Relaxed structures: amorphous Co79Ta11Fe10

A learned potential made each cell by melting and quenching, and DFT then relaxed it at 0 K.

A cell of the glass, with its volume free (79 Co, 10 Fe and 11 Ta atoms), relaxed in r2SCAN:
100
Lattice="10.564 0 0 0 10.564 0 0 0 10.564" pbc="T T T"
Co 4.715 5.338 0.013
Co 7.324 5.325 0.124
Co 1.801 1.714 0.272
Co 1.622 9.381 0.286
Co 0.187 3.528 0.629
Ta 7.816 7.918 0.634
Co 10.489 0.425 0.856
Co 9.554 5.64 0.875
Co 5.327 7.633 0.972
Ta 5.754 3.425 1.22
Co 4.699 1.164 1.331
Fe 8.957 2.083 1.447
Co 1.216 5.91 1.426
Co 10.365 8.099 1.373
Co 3.702 9.464 1.571
Co 6.091 9.872 1.67
Co 8.431 10.173 1.666
Ta 2.767 3.643 1.766
Co 3.62 6.026 1.797
Co 8.104 4.123 2.104
Fe 6.222 5.902 2.233
Co 2.135 7.88 2.278
Co 0.704 2.076 2.547
Fe 2.767 0.969 2.682
Fe 6.844 1.389 2.669
Co 0.812 9.82 2.735
Co 8.495 6.37 2.823
Co 0.068 4.35 2.997
Co 6.912 8.231 3.095
Co 9.239 8.732 3.269
Co 9.642 0.705 3.445
Co 4.593 2.318 3.437
Ta 4.489 7.72 3.496
Co 2.237 5.594 3.629
Co 4.953 10.365 3.67
Fe 4.455 4.934 3.811
Ta 0.199 6.965 3.832
Co 8.455 2.64 3.948
Fe 6.464 3.78 3.902
Co 2.676 9.634 4.071
Co 2.364 3.192 4.184
Co 7.63 10.243 4.167
Co 1.325 0.935 4.691
Co 8.901 4.932 4.684
Co 6.619 6.166 4.679
Co 10.549 2.765 4.866
Co 2.441 7.567 4.992
Fe 8.407 7.661 5.18
Co 6.203 8.701 5.346
Co 3.513 1.107 5.414
Co 0.696 4.941 5.403
Ta 10.152 9.705 5.44
Ta 6.221 1.288 5.472
Co 4.465 3.338 5.606
Co 8.823 1.274 5.866
Fe 3.046 5.262 5.912
Co 4.715 6.893 5.915
Co 4.14 9.443 5.983
Co 7.37 3.556 6.066
Co 0.54 7.434 6.296
Co 1.906 3.103 6.455
Co 1.892 9.792 6.489
Co 7.608 9.887 6.687
Co 5.682 4.936 6.781
Co 9.373 5.852 6.843
Co 0.629 1.249 6.956
Co 7.146 6.954 7.051
Ta 9.715 3.317 7.207
Co 2.838 7.593 7.257
Co 5.214 2.35 7.532
Fe 9.347 8.233 7.555
Co 5.585 0.031 7.828
Co 3.076 1.353 7.841
Co 5.183 8.256 7.807
Ta 1.28 5.576 7.908
Co 9.377 0.095 7.996
Co 7.525 1.954 7.953
Co 3.45 3.866 7.964
Co 7.7 4.823 8.213
Co 4.122 5.984 8.261
Co 1.03 8.568 8.435
Co 3.276 9.543 8.432
Co 7.368 8.799 8.78
Co 1.365 3.023 8.861
Co 1.184 0.286 9.004
Co 5.766 4.003 9.053
Co 8.74 6.714 9.162
Co 9.934 4.686 9.323
Co 6.128 6.741 9.281
Fe 9.945 1.884 9.501
Co 5.581 1.605 9.722
Co 9.731 9.234 9.891
Ta 7.685 0.359 10.034
Co 3.682 2.918 10.041
Co 0.432 6.977 9.987
Co 5.397 9.439 9.999
Co 7.914 3.059 10.094
Co 2.331 5.008 10.11
Ta 3.136 7.506 10.06
Co 3.503 0.339 10.164

A cell of the glass, with its volume free (79 Co, 10 Fe and 11 Ta atoms), relaxed in r2SCAN:
100
Lattice="10.5439 0 0 0 10.5439 0 0 0 10.5439" pbc="T T T"
Co 2.151 5.192 0.211
Ta 10.175 6.733 0.24
Co 6.393 9.889 0.208
Co 10.282 0.068 0.272
Ta 6.18 2.294 0.379
Co 4.072 3.965 0.421
Co 2.296 7.554 0.467
Co 3.705 1.439 0.819
Co 0.016 4.205 0.879
Co 8.582 8.98 0.851
Co 8.145 0.912 1.168
Co 7.881 6.341 1.173
Co 8.274 3.65 1.437
Co 4.256 6.626 1.373
Fe 3.606 9.481 1.385
Co 10.414 2.007 1.514
Co 0.667 8.707 1.502
Co 1.639 0.533 1.58
Co 2.057 3.101 1.905
Ta 6.018 4.893 2.103
Co 1.154 5.924 2.105
Co 5.51 0.357 2.173
Ta 6.161 8.12 2.27
Co 4.484 2.886 2.542
Co 9.455 5.621 2.762
Fe 6.679 2.243 2.941
Co 3.396 5.023 2.889
Co 2.691 7.422 2.929
Co 8.767 7.894 2.857
Co 10.011 10.199 2.852
Co 3.379 0.918 3.193
Co 9.005 1.914 3.262
Co 0.117 3.722 3.336
Co 1.929 9.578 3.345
Fe 7.656 10.255 3.257
Co 7.263 6.244 3.788
Co 0.339 7.642 3.789
Fe 4.25 9.021 3.806
Co 0.928 1.43 3.89
Co 8.067 4.022 3.851
Co 4.77 6.661 4.051
Co 2.669 3.131 4.153
Co 1.405 5.6 4.36
Co 5.613 4.229 4.561
Fe 5.684 0.134 4.7
Co 6.732 8.406 4.676
Co 4.66 2.151 4.892
Co 8.978 8.712 4.992
Co 9.241 0.526 5.092
Co 7.286 1.856 5.093
Co 0.591 9.657 5.122
Co 9.432 2.897 5.427
Ta 9.347 5.8 5.426
Co 3.467 5 5.522
Ta 2.438 7.759 5.515
Ta 2.981 0.097 5.592
Co 0.966 3.593 5.583
Co 6.198 6.298 5.949
Co 7.391 4.125 6.135
Co 5.032 8.563 6.186
Co 0.664 1.161 6.321
Co 7.221 10.312 6.52
Fe 0.019 7.773 6.568
Ta 3.158 2.766 6.777
Co 1.229 5.516 6.833
Co 5.996 2.405 6.855
Co 7.781 8 6.958
Co 9.534 9.87 7.107
Co 4.857 0.498 7.21
Co 3.746 6.517 7.173
Co 8.7 1.651 7.305
Co 1.358 9.517 7.443
Co 9.415 4.159 7.491
Fe 5.206 4.592 7.572
Co 7.579 5.695 7.844
Co 0.762 2.865 7.864
Co 3.576 9.105 7.863
Co 2.597 0.856 8.152
Co 9.769 6.44 8.191
Fe 5.724 7.086 8.181
Co 2.798 4.551 8.437
Co 6.124 9.325 8.441
Co 7.179 3.431 8.57
Ta 1.818 7.184 8.638
Co 0.217 0.664 8.658
Co 6.693 1.122 8.756
Co 4.511 2.565 8.972
Co 0.503 4.732 9.185
Fe 8.412 10.187 9.181
Co 8.122 7.738 9.314
Co 10.419 8.768 9.257
Co 4.45 0.216 9.603
Co 4.118 6.034 9.645
Ta 9.239 2.462 9.76
Co 8.624 4.961 9.85
Co 4.22 8.405 9.911
Ta 1.897 2.494 9.992
Co 2.067 9.874 10.021
Co 6.219 4.959 10.055
Fe 6.194 7.371 10.481

A cell of the glass, with its volume free (79 Co, 10 Fe and 11 Ta atoms), relaxed in r2SCAN:
100
Lattice="10.5611 0 0 0 10.5611 0 0 0 10.5611" pbc="T T T"
Co 5.283 9.03 0.114
Ta 1.58 5.301 0.223
Co 3.061 9.644 0.438
Ta 9.034 5.396 0.543
Co 9.696 7.837 0.544
Co 3.836 1.65 0.59
Co 6.946 7.264 0.627
Ta 4.317 6.716 0.881
Co 4.064 4.177 0.971
Co 0.834 9.736 1.108
Fe 6.016 2.843 1.339
Co 8.455 3.086 1.28
Fe 2.007 2.951 1.435
Co 7.625 0.97 1.485
Co 10.494 1.532 1.606
Co 1.959 7.542 1.742
Co 9.121 9.852 1.709
Co 5.164 0.415 1.809
Co 6.805 5.149 1.903
Co 6.796 9.255 2.009
Co 0.014 3.882 2.075
Co 2.404 0.749 2.319
Co 0.104 6.22 2.385
Co 4.21 8.97 2.383
Co 8.299 7.328 2.614
Co 2.327 5.041 2.724
Co 5.866 7.21 2.822
Co 10.51 8.443 2.955
Co 8.845 4.892 3.21
Fe 4.836 5.011 3.174
Ta 4.056 2.625 3.283
Co 9.019 1.513 3.443
Co 2.135 9.247 3.381
Co 0.353 0.144 3.454
Fe 3.462 7.05 3.56
Co 6.603 0.698 3.695
Co 1.109 2.585 3.697
Ta 7.071 3.19 3.804
Co 4.212 0.243 3.986
Fe 8.465 9.661 4.025
Co 0.352 4.8 4.343
Co 6.979 5.743 4.298
Co 1.313 6.989 4.335
Co 5.729 9.011 4.269
Co 9.528 7.075 4.655
Co 9.459 3.077 5.108
Co 5.033 6.657 5.123
Ta 2.826 4.73 5.229
Co 3.526 8.945 5.181
Ta 2.416 1.169 5.331
Co 7.351 7.781 5.351
Co 0.706 9.089 5.393
Co 10.448 0.956 5.539
Fe 5.389 1.826 5.488
Co 5.383 4.284 5.541
Co 8.723 5.12 5.638
Fe 8.07 1.177 5.778
Co 6.565 10.078 6.122
Co 0.988 3.181 6.154
Co 2.644 7.209 6.284
Co 9.032 9.226 6.267
Co 7.366 3.246 6.535
Co 0.501 5.762 6.51
Co 4.352 0.098 6.724
Co 5.176 8.174 6.786
Co 6.805 6.072 6.873
Co 9.153 7.02 7.063
Co 2.193 9.881 7.084
Co 4.361 5.854 7.205
Ta 3.67 2.993 7.335
Co 10.405 10.447 7.542
Co 9.595 2.188 7.607
Co 0.84 7.957 7.608
Co 6.084 1.556 7.751
Co 7.326 8.4 7.76
Co 5.949 4.244 8.026
Co 7.941 0.157 8.14
Co 1.438 1.562 8.062
Ta 8.819 4.571 8.129
Co 0.848 3.993 8.231
Co 2.17 5.904 8.279
Co 5.679 9.766 8.547
Ta 3.473 8.261 8.658
Co 3.622 0.68 8.933
Co 9.548 8.677 8.869
Co 5.662 6.966 9.047
Co 10.425 6.241 9.074
Co 8.027 6.771 9.214
Co 1.32 9.899 9.22
Fe 4.105 5.105 9.358
Fe 7.679 2.602 9.51
Fe 5.073 2.788 9.605
Co 2.575 3.211 9.642
Ta 9.646 0.686 9.943
Co 1.394 7.761 10.072
Co 6.23 0.76 10.16
Co 10.434 3.195 10.151
Co 6.6 4.8 10.196
Co 7.727 9.317 10.237
Co 1.619 1.191 10.478

A cell of the glass, with its volume free (79 Co, 10 Fe and 11 Ta atoms), relaxed in r2SCAN:
100
Lattice="10.5671 0 0 0 10.5671 0 0 0 10.5671" pbc="T T T"
Co 8.415 4.343 0.098
Co 4.446 9.605 0.054
Co 9.78 6.304 0.164
Co 5.808 4.819 0.256
Co 0.411 8.371 0.302
Co 5.247 7.087 0.628
Fe 6.81 8.892 0.571
Co 5.805 0.783 0.756
Co 0.665 4.433 0.823
Ta 9.638 10.487 0.919
Co 4.68 2.864 0.995
Ta 3.231 5.195 1.102
Co 7.894 1.84 1.543
Co 7.368 6.071 1.462
Co 2.262 2.802 1.644
Fe 3.56 0.744 1.684
Co 10.166 2.602 1.801
Co 1.288 6.796 1.818
Fe 8.869 7.814 1.767
Co 2.346 9.311 1.966
Fe 1.15 0.821 2.187
Co 6.612 3.746 2.209
Co 9.443 4.977 2.22
Co 3.736 7.546 2.233
Co 5.018 9.509 2.332
Co 7.4 10.252 2.431
Co 5.27 5.722 2.633
Co 0.165 8.939 2.778
Co 6.519 7.835 2.884
Co 1.178 4.426 3.165
Co 9.581 0.637 3.323
Ta 5.54 1.447 3.313
Co 4.109 3.701 3.261
Co 8.472 3.013 3.49
Co 10.267 6.705 3.549
Co 3.022 5.75 3.715
Co 2.821 1.816 3.758
Ta 7.631 5.719 3.906
Co 2.069 7.899 3.983
Co 3.668 10.024 4.224
Ta 8.628 8.801 4.265
Co 1.319 10.331 4.25
Co 4.572 7.677 4.394
Ta 0.349 2.372 4.544
Co 6.066 9.605 4.514
Co 9.696 4.608 4.682
Co 6.565 3.4 4.898
Ta 7.744 1.002 4.953
Co 5.169 5.305 4.951
Co 1.031 5.878 5.23
Co 2.491 3.864 5.319
Co 0.249 8.303 5.327
Co 4.461 2.644 5.419
Co 6.717 7.406 5.429
Co 2.295 1.219 5.954
Co 3.165 6.498 5.957
Co 9.193 6.679 5.954
Co 8.831 2.848 6.143
Ta 10.177 0.114 6.22
Ta 2.369 9.183 6.334
Ta 5.108 0.504 6.438
Co 7.515 5.053 6.438
Co 7.487 9.534 6.511
Co 4.906 8.639 6.581
Co 10.294 4.586 6.88
Co 4.529 4.334 7.017
Co 5.255 6.425 7.109
Co 6.328 2.767 7.278
Co 0.735 6.916 7.292
Co 9.5 8.562 7.398
Co 3.368 2.33 7.651
Ta 2.097 4.789 7.664
Co 7.366 7.394 7.67
Fe 7.99 1.07 7.809
Fe 0.096 2.316 7.765
Co 3.04 7.405 8.07
Co 1.755 0.588 8.152
Fe 8.409 3.642 8.297
Co 9.282 6.097 8.428
Co 3.678 9.804 8.473
Co 6.474 5.076 8.601
Fe 6.462 9.592 8.557
Co 1.054 8.748 8.662
Co 10.073 0.053 8.929
Co 5.454 1.104 8.922
Co 5.193 7.791 9.036
Co 4.703 3.42 9.225
Co 0.005 4.2 9.249
Co 4.064 5.66 9.286
Co 8.884 8.57 9.631
Co 1.409 6.194 9.724
Co 2.431 3.626 9.85
Co 7.442 6.78 9.907
Co 7.684 0.329 10.039
Co 3.386 1.42 9.959
Co 9.239 2.14 9.973
Co 6.831 2.7 10.025
Co 0.912 1.876 10.341
Fe 2.907 7.823 10.439
Fe 1.851 10.25 10.415
